Relaxed structures: amorphous Sn55Ga19Si18Al8 oxide

A learned potential made each cell by melting and quenching, and DFT then relaxed it at 0 K.

A cell of the glass, with its volume free (Al3Ga7O65Si6Sn19), relaxed in r2SCAN+rVV10:
100
Lattice="10.8772 0 0 0 10.8772 0 0 0 10.8772" pbc="T T T"
O 9.294 1.886 0.055
Si 5.386 0.85 0.273
Al 7.174 8.125 0.279
Sn 2.983 5.929 0.383
Ga 2.652 2.281 0.47
O 9.73 4.684 0.524
O 2.063 10.858 0.887
O 8.658 7.374 0.978
O 2.686 4.084 1.117
O 1.082 6.48 1.209
O 8.379 10.619 1.303
O 0.519 8.913 1.608
O 6.315 8.635 1.707
O 5.697 0.745 1.853
O 7.726 3.062 1.86
O 4.113 6.37 1.959
Sn 9.161 1.577 2.085
Si 1.59 0.512 2.346
O 2.536 1.854 2.324
O 0.071 0.954 2.505
Si 0.765 7.546 2.459
Si 8.695 7.184 2.619
Sn 6.78 10.192 2.759
Ga 2.837 3.594 2.918
O 4.594 3.834 3.07
O 7.889 5.886 3.067
O 10.247 7.02 3.106
Ga 8.093 4.15 3.392
O 9.649 3.117 3.452
O 1.954 7.509 3.504
O 8.186 8.537 3.504
O 8.142 0.691 3.574
O 1.958 10.611 3.714
Sn 3.892 6.95 3.788
O 1.613 3.834 4.248
O 6.781 3.241 4.455
Si 5.312 4.037 4.47
O 5.61 5.659 4.615
O 4.608 8.567 4.568
O 10.581 9.492 4.561
Ga 0.009 2.936 4.763
O 6.155 10.664 4.766
Si 0.92 10.463 4.948
Sn 7.395 1.387 5.292
O 3.133 6.003 5.382
Sn 8.857 8.994 5.351
O 0.39 1.147 5.484
O 4.364 3.289 5.542
Ga 1.514 5.18 5.677
O 10.702 4.503 5.826
O 8.119 5.205 5.85
O 8.944 2.508 6.108
O 7.067 8.153 6.06
Ga 6.674 6.262 6.157
Sn 5.205 9.475 6.196
O 1.704 9.818 6.191
O 8.599 10.789 6.155
O 4.078 0.215 6.91
O 6.343 1.665 6.958
O 1.328 6.865 6.955
Sn 4.395 2.3 7.19
O 5.218 5.699 7.224
Sn 9.929 1.126 7.256
Sn 9.225 4.411 7.261
O 2.385 4.479 7.305
O 9.33 8.387 7.255
Sn 3.293 6.311 7.466
O 3.93 8.216 7.59
Sn 2.17 0.039 7.73
O 2.508 2.019 7.817
Ga 10.789 7.454 7.898
O 10.554 2.994 8.02
O 6.137 9.433 8.008
Al 7.607 8.336 8.082
O 7.398 6.57 8.151
O 0.25 0.024 8.343
O 8.351 1.015 8.499
O 10.009 5.843 8.549
Al 6.914 2.233 8.559
O 5.4 3.281 8.612
Sn 1.411 3.56 8.805
O 7.964 3.693 8.755
Sn 5.945 5.476 9.124
O 2.753 9.968 9.329
O 3.926 5.705 9.443
Sn 4.57 8.837 9.443
O 0.229 8.011 9.712
O 1.43 5.319 9.849
O 8.043 9.063 9.779
O 5.895 7.456 10.102
Sn 8.326 0.147 10.258
O 6.705 1.506 10.28
O 1.254 2.294 10.251
O 5.387 10.233 10.541
Sn 10.592 6.166 10.553
O 4.204 1.775 10.656
O 3.104 7.931 10.708
O 6.618 4.874 10.843
Sn 1.556 9.193 10.801
Sn 8.155 3.665 10.871

A cell of the glass, with its volume free (Al3Ga7O65Si6Sn19), relaxed in r2SCAN+rVV10:
100
Lattice="10.7413 0 0 0 10.7413 0 0 0 10.7413" pbc="T T T"
O 5.99 4.567 0.15
O 7.054 8.97 0.165
Sn 3.203 0.148 0.466
O 0.737 2.968 0.469
O 0.234 5.644 0.474
O 1.054 8.15 0.471
Al 5.279 8.752 0.467
O 8.789 4.02 0.552
O 3.326 4.312 0.711
O 8.397 6.682 0.874
Si 9.391 5.411 1.032
Sn 7.132 2.999 1.08
Sn 4.593 5.875 1.115
O 5.06 10.367 1.291
O 9.811 9.4 1.454
O 2.727 1.724 1.583
O 7.782 1.162 1.844
O 0.36 0.882 1.866
O 2.963 6.913 1.891
O 5.275 7.729 1.943
Sn 8.147 8.417 1.867
Si 1.093 2.331 1.989
Sn 0.988 6.834 2.136
O 5.457 2.311 2.18
O 2.533 9.79 2.172
Ga 3.713 3.183 2.28
O 9.903 5.563 2.61
O 4.715 4.743 2.784
Sn 5.962 0.356 2.918
Ga 3.757 8.535 2.922
Sn 0.614 10.023 2.929
O 1.977 3.354 3.019
O 7.801 3.534 3.045
O 10.535 2.873 3.148
O 7.103 9.442 3.264
Sn 8.884 1.747 3.462
O 0.744 8.19 3.537
O 8.764 7.748 3.683
O 1.304 5.697 3.845
O 9.617 10.605 3.879
Sn 6.042 3.788 4.019
O 6.791 5.773 3.997
O 4.56 10.035 4.067
Al 0.782 4.002 4.283
Sn 8.806 5.822 4.287
O 6.921 1.323 4.451
O 4.481 2.713 4.59
O 3.457 7.8 4.644
O 1.209 0.431 4.861
Al 7.685 8.514 4.932
O 9.931 4.479 5.307
Sn 2.633 6.079 5.277
O 9.36 1.895 5.517
O 6.059 8.043 5.577
O 2.02 4.113 5.685
O 4.435 5.256 5.691
O 7.001 4.068 5.807
O 8.215 6.876 5.95
Sn 4.416 9.11 5.937
Sn 9.961 10.724 5.867
O 8.069 9.94 5.994
Ga 3.706 3.379 6.127
Sn 6.352 6.046 6.076
Ga 6.867 0.623 6.206
Si 1.893 0.509 6.323
O 10.647 8.942 6.336
O 2.456 9.686 6.61
O 3.033 1.561 6.711
O 1.712 7.017 6.72
O 5.223 0.038 6.84
Sn 8.751 3.435 6.778
Si 1.247 8.493 7.085
O 0.606 0.707 7.339
O 7.395 1.926 7.352
O 4.819 3.103 7.739
O 4.257 8.051 7.715
Ga 4.417 1.278 8.047
O 5.55 5.781 8
O 7.937 4.69 8.121
O 9.635 2.582 8.389
O 6.79 7.98 8.471
Si 5.342 7.279 8.621
O 1.691 3.291 8.739
O 1.177 8.664 8.692
O 7.351 10.472 8.764
Sn 6.261 4.007 8.896
Ga 8.214 1.331 9.01
Sn 0.508 1.814 9.328
Si 7.677 9.02 9.332
O 9.209 8.573 9.376
O 2.685 6.126 9.572
O 4.085 1.172 9.76
O 9.71 0.618 9.935
O 6.938 2.35 9.931
Ga 2.369 7.859 9.912
O 1.456 0.165 10.125
O 5.14 7.127 10.232
Sn 1.757 4.536 10.255
Sn 10.623 9.556 10.321
O 3.689 9.079 10.39

A cell of the glass, with its volume free (Al2Ga6O64Si7Sn19), relaxed in r2SCAN+rVV10:
98
Lattice="10.8777 0 0 0 10.8777 0 0 0 10.8777" pbc="T T T"
O 3.728 0.763 0.063
Al 0.442 5.838 0.209
O 6.994 4.628 0.525
O 9.802 4.842 0.506
Sn 4.006 9.459 0.459
O 5.557 2.375 0.771
O 8.348 9.748 0.786
Si 9.77 8.471 0.896
Ga 5.181 4.256 0.969
O 0.338 7.524 0.952
O 2.002 10.136 0.977
O 8.779 2.457 1.25
O 5.547 8.148 1.157
Sn 7.279 6.377 1.511
O 3.104 7.928 1.45
Sn 9.51 0.636 1.741
O 3.474 3.661 1.673
O 8.893 7.405 1.697
O 0.907 4.868 1.921
Ga 1.465 8.636 1.92
Sn 4.125 1.564 2.045
O 10.438 9.549 2.047
Sn 6.606 9.618 1.977
O 5.51 5.715 2.228
O 4.722 10.448 2.168
O 0.272 2.112 2.342
Sn 10.012 3.877 2.257
Si 2.381 4.552 2.614
Ga 4.25 7.057 2.651
O 7.364 0.29 2.85
O 8.354 5.094 2.79
O 2.513 0.928 3.114
O 2.978 5.873 3.231
O 6.994 8.059 3.283
Si 1.393 2.006 3.567
O 9.765 0.423 3.727
O 4.976 2.053 3.749
O 2.049 3.462 3.773
O 1.474 9.036 3.801
O 7.835 2.598 4.093
O 4.457 8.239 4.068
Ga 10.583 9.664 4.126
O 10.044 3.8 4.331
Sn 6.532 1.14 4.521
Sn 8.173 4.563 4.677
Si 7.717 7.841 4.702
O 9.221 8.494 4.742
Sn 3.219 9.511 4.777
O 0.698 1.646 4.981
Sn 9.48 1.919 5.213
O 7.597 6.338 5.248
O 5.108 10.653 5.412
O 8.039 0.449 5.803
O 7.114 8.793 5.94
O 2.647 0.121 5.966
O 10.815 10.071 5.986
O 5.785 2.359 6.253
O 8.314 3.61 6.418
Ga 0.979 0.724 6.664
Sn 4.151 1.331 6.686
Sn 8.968 9.607 6.665
O 3.606 8.675 6.758
O 10.163 1.554 7.044
Sn 5.489 9.326 7.011
O 2.38 2.214 7.227
O 5.57 5.225 7.467
Sn 6.722 3.599 7.613
O 9.333 7.926 7.677
O 5.128 0.151 8.043
O 1.015 8.224 8.3
Al 2.712 8.358 8.321
O 0.746 0.137 8.502
O 6.317 8.309 8.483
O 8.396 10.418 8.541
O 2.712 4.536 8.561
O 4.351 2.505 8.702
Si 2.737 2.943 8.676
Si 10.471 7.67 8.831
O 7.724 4.894 8.872
O 3.673 7.017 8.916
Sn 9.788 0.995 8.961
Sn 6.206 6.283 9.038
O 7.075 2.291 9.2
O 9.816 2.874 9.335
O 10.665 6.23 9.463
O 3.094 9.626 9.506
Si 3.229 5.64 9.644
Ga 7.593 9.112 9.843
Sn 5.473 1.245 9.898
O 1.868 2.317 9.866
O 9.746 8.607 10.094
Sn 1.719 0.346 10.247
O 4.738 5.224 10.244
Sn 8.436 3.719 10.383
O 7.318 7.228 10.429
O 6.077 10.279 10.569
O 10.525 0.499 10.83
O 2.171 5.716 10.802

A cell of the glass, with its volume free (Al3Ga7O65Si6Sn19), relaxed in r2SCAN+rVV10:
100
Lattice="10.8335 0 0 0 10.8335 0 0 0 10.8335" pbc="T T T"
Ga 8.583 5.377 0.017
O 6.519 8.217 0.132
O 9.618 1.688 0.319
O 6.524 2.761 0.395
Sn 10.75 0.043 0.581
Sn 1.129 5.238 0.59
Si 5.014 7.939 0.661
Al 8.07 8.245 1.079
O 9.176 9.682 1.067
O 4.424 9.311 1.33
O 1.752 10.541 1.25
O 8.678 4.258 1.441
O 6.834 0.56 1.598
O 3.963 1.2 1.553
Sn 4.157 3.241 1.726
O 5.11 6.732 1.724
O 2.278 4.005 1.87
Ga 7.413 2.977 2.103
O 0.369 5.589 2.409
O 8.352 7.024 2.368
O 10.599 0.528 2.566
O 7.082 9.191 2.602
Sn 5.178 10.681 2.66
Sn 8.542 10.802 2.714
O 5.627 2.722 2.968
Sn 9.275 5.331 3.09
Si 4.554 6.588 3.244
Sn 1.682 0.301 3.268
O 3.137 7.351 3.32
O 8.292 1.825 3.356
Ga 1.284 3.984 3.523
O 4.512 4.96 3.476
O 7.565 4.338 3.619
O 3.368 10.11 3.557
O 2.154 2.184 3.835
O 10.301 3.714 3.811
Sn 7.763 8.024 4.103
O 5.749 7.289 4.19
O 9.09 9.61 4.242
O 1.017 9.576 4.421
O 5.771 0.072 4.499
Sn 5.905 3.943 4.655
O 9.091 6.601 4.725
Sn 2.598 8.405 4.934
Sn 9.139 2.631 5.092
O 1.99 4.329 5.233
O 10.615 1.336 5.329
O 1.049 7.037 5.726
O 3.33 0.648 5.828
O 7.231 2.701 5.815
O 3.633 6.708 5.761
Sn 10.451 10.221 5.814
Si 4.794 10.759 5.835
Sn 2.773 2.56 5.869
O 4.769 2.898 5.916
O 6.329 5.433 5.987
O 7.148 8.522 6.021
O 4.317 9.14 5.978
O 9.284 4.366 6.181
Sn 5.438 7.322 6.3
Sn 10.029 6.45 6.511
O 8.706 10.766 6.73
O 9.631 8.453 6.753
Sn 2.241 5.766 6.851
O 5.739 0.46 7.009
Ga 7.679 4.668 7.058
Si 8.2 9.29 7.109
O 1.147 10.041 7.057
Al 5.999 2.19 7.228
O 1.768 2.167 7.586
O 3.303 4.293 7.589
O 0.413 5.287 7.655
O 8.449 6.209 7.841
O 6.948 3.476 8.189
O 5.558 7.041 8.193
O 2.425 7.166 8.246
Ga 1.388 0.421 8.337
O 9.853 2.732 8.624
O 7.689 9.068 8.585
O 4.941 2.393 8.765
Al 0.03 4.101 8.89
Sn 3.087 2.993 9.089
Sn 7.221 7.257 9.193
O 7.85 1.02 9.317
O 10.554 0.26 9.356
Si 9.357 1.506 9.529
Si 2.554 7.746 9.706
O 2.293 9.372 9.715
O 2.366 1.191 9.805
Ga 5.953 3.799 9.76
O 1.517 3.922 9.888
O 5.167 10.75 10.011
O 6.885 5.401 10.122
O 10.269 5.016 10.277
O 4.067 7.547 10.289
Ga 6.53 0.932 10.568
O 8.753 7.221 10.598
O 4.189 3.97 10.693
O 1.603 7.019 10.825
Sn 3.411 10.644 10.827

A cell of the glass, with its volume free (Al3Ga7O67Si6Sn20), relaxed in r2SCAN+rVV10:
103
Lattice="11.0425 0 0 0 11.0425 0 0 0 11.0425" pbc="T T T"
O 10.824 5.209 0.153
Sn 10.395 7.122 0.328
O 6.074 7.9 0.462
O 8.071 10.087 0.468
Si 2.154 7.923 0.657
Si 9.653 10.375 0.712
Ga 5.424 0.192 1.133
O 1.601 3.672 1.2
O 4.646 3.728 1.326
Si 2.385 10.742 1.322
O 10.158 8.984 1.467
O 1.673 6.649 1.553
Sn 10.605 3.628 1.706
O 9.056 6.71 1.723
O 2.454 9.158 1.668
O 9.478 0.567 1.753
O 6.458 1.628 1.757
O 8.62 3.737 1.846
Sn 2.969 5.081 1.761
O 1.117 0.38 2.014
O 3.744 0.356 2.059
O 6.253 10.105 2.33
Sn 5.789 8.028 2.357
Al 5.79 3.1 2.533
O 4.27 6.523 2.488
Sn 7.813 0.416 2.829
Ga 9 8.226 2.861
Sn 8.334 5.284 2.995
O 10.693 2.336 3.197
O 10.49 5.12 3.24
O 6.429 4.512 3.339
O 7.354 7.272 3.33
Si 0.604 1.089 3.416
O 2.211 4.86 3.643
O 8.554 9.834 3.788
O 4.85 2.47 3.909
O 1.977 1.809 4.02
O 4.795 8.513 3.981
Sn 3.651 0.877 4.212
O 10.224 7.819 4.228
Ga 3.734 6.915 4.307
O 7.749 1.599 4.386
O 1.961 7.674 4.413
O 0.155 10.982 4.449
Sn 0.544 6.21 4.465
O 5.391 0.088 4.899
O 8.165 5.141 4.964
Al 6.254 4.95 5.139
O 4.425 5.302 5.072
Sn 9.954 9.663 5.274
Sn 2.877 4.006 5.358
Al 4.762 9.519 5.441
O 3.08 10.295 5.414
Sn 6.245 1.842 5.616
O 3.596 2.205 6.147
O 1.866 5.648 6.08
O 6.463 6.509 6.069
O 3.873 7.938 6.107
O 10.497 6.007 6.223
Sn 2.021 8.737 6.207
O 6.192 3.621 6.284
Sn 8.549 6.552 6.306
O 8.482 8.535 6.284
O 1.225 3.276 6.485
O 0.182 9.035 6.666
O 9.11 10.987 6.65
O 5.804 9.281 6.877
Ga 7.498 9.996 7.092
Ga 0.539 4.951 7.343
O 6.44 0.833 7.415
Sn 5.305 7.311 7.412
Sn 2.102 1.844 7.575
O 8.419 5.477 7.902
O 0.857 0.299 8.152
O 3.474 0.39 8.234
O 4.097 6.072 8.234
O 2.435 8.686 8.255
Sn 9.863 0.065 8.564
O 10.747 3.825 8.65
O 8.117 9.962 8.824
O 9.04 1.781 8.904
O 1.346 5.733 8.904
O 6.62 7.489 8.889
Sn 5.214 1.042 8.961
Ga 2.764 6.904 9.138
Ga 2.161 10.291 9.143
O 2.354 2.778 9.246
Si 9.616 3.107 9.622
Sn 7.605 5.706 9.628
O 5.09 2.741 9.894
O 8.393 3.987 10.143
Sn 1.247 4.09 10.205
O 8.759 7.335 10.204
Sn 7.249 8.844 10.257
O 10.481 10.56 10.377
O 5.603 10.769 10.388
O 5.952 5.182 10.543
Si 4.789 4.106 10.721
O 3.309 4.878 10.692
O 3.373 7.682 10.689
O 0.886 8.149 10.659
O 2.523 10.932 10.784
O 10.653 2.693 10.863

A cell of the glass, with its volume free (Al2Ga6O64Si7Sn19), relaxed in r2SCAN+rVV10:
98
Lattice="10.6559 0 0 0 10.6559 0 0 0 10.6559" pbc="T T T"
O 7.672 1.011 0.053
Ga 5.872 1.49 0.186
O 5.041 8.075 0.543
Sn 8.331 9.575 0.467
O 9.869 5.004 0.554
Sn 3.549 9.499 0.82
O 1.572 10.131 1.082
Al 9.022 1.645 1.267
O 2.082 5.841 1.286
O 7.68 3.825 1.368
O 5.838 5.866 1.499
O 8.383 7.765 1.462
O 9.602 10.633 1.732
O 5.405 2.157 1.786
Si 9.203 4.262 1.809
O 6.753 9.753 1.908
Sn 6.364 7.733 2.11
O 9.825 2.854 2.302
O 2.951 8.145 2.286
Sn 6 4.071 2.424
Si 1.948 6.883 2.532
O 4.115 10.43 2.513
O 0.513 7.76 2.583
O 7.719 1.473 2.903
Sn 0.437 10.021 2.927
Sn 5.901 0.599 3.066
O 4.133 4.092 3.097
O 9.347 5.256 3.141
Sn 9.351 7.31 3.278
O 5.057 7.82 3.64
O 2.336 2.185 3.818
O 7.433 7.177 3.808
O 2.306 6.248 3.942
Sn 3.592 9.122 4.103
O 9.475 9.188 4.095
Si 3.65 3.067 4.229
O 6.839 4.124 4.203
O 10.558 1.137 4.275
O 1.805 9.903 4.33
Ga 8.707 1.688 4.436
O 4.865 1.976 4.597
O 5.348 10.109 4.721
Si 1.055 2.176 4.815
O 0.606 3.733 5.053
O 10.153 6.686 5.12
Ga 6.115 7.337 5.116
Sn 9.452 4.769 5.276
Al 3.315 5.986 5.344
O 7.685 0.41 5.415
O 3.263 4.039 5.531
O 5.096 5.887 5.504
O 8.738 3.012 5.666
Ga 8.431 9.414 5.671
O 3.5 7.925 5.786
Sn 6.314 4.387 6.128
Sn 5.644 0.728 6.216
O 1.643 1.902 6.346
O 7.819 5.691 6.362
O 6.891 8.416 6.361
O 6.422 2.484 6.778
O 2.367 5.988 6.914
Sn 1.692 4.015 7.106
O 10.534 5.072 7.082
Sn 10.623 7.127 7.065
O 9.247 8.603 7.095
O 3.986 0.106 7.216
Ga 2.62 1.136 7.745
O 5.13 4.603 7.764
Sn 3.172 7.843 7.829
O 1.26 8.441 7.776
O 6.59 0.185 7.934
O 9.356 1.085 7.973
Sn 7.674 7.478 8.108
O 3.198 2.901 8.29
O 5.068 8.053 8.305
Sn 7.629 1.929 8.37
O 0.384 3.054 8.404
O 9.444 6.648 8.701
O 8.197 3.749 8.778
O 1.207 0.625 8.854
Si 4.614 3.591 8.886
Si 10.518 1.613 8.979
Ga 5.607 9.671 9.016
Sn 9.856 4.691 9.243
O 5.706 2.408 9.27
O 6.839 6.146 9.294
O 1.193 5.156 9.353
O 2.926 9.277 9.525
O 3.21 6.634 9.592
O 7.208 8.86 9.596
O 9.714 9.698 9.749
Sn 0.938 9.396 9.829
Sn 5.138 6.264 10.21
O 4.436 4.372 10.291
O 4.861 0.032 10.39
Si 1.785 6.237 10.381
O 10.048 1.945 10.465
O 0.875 7.543 10.48
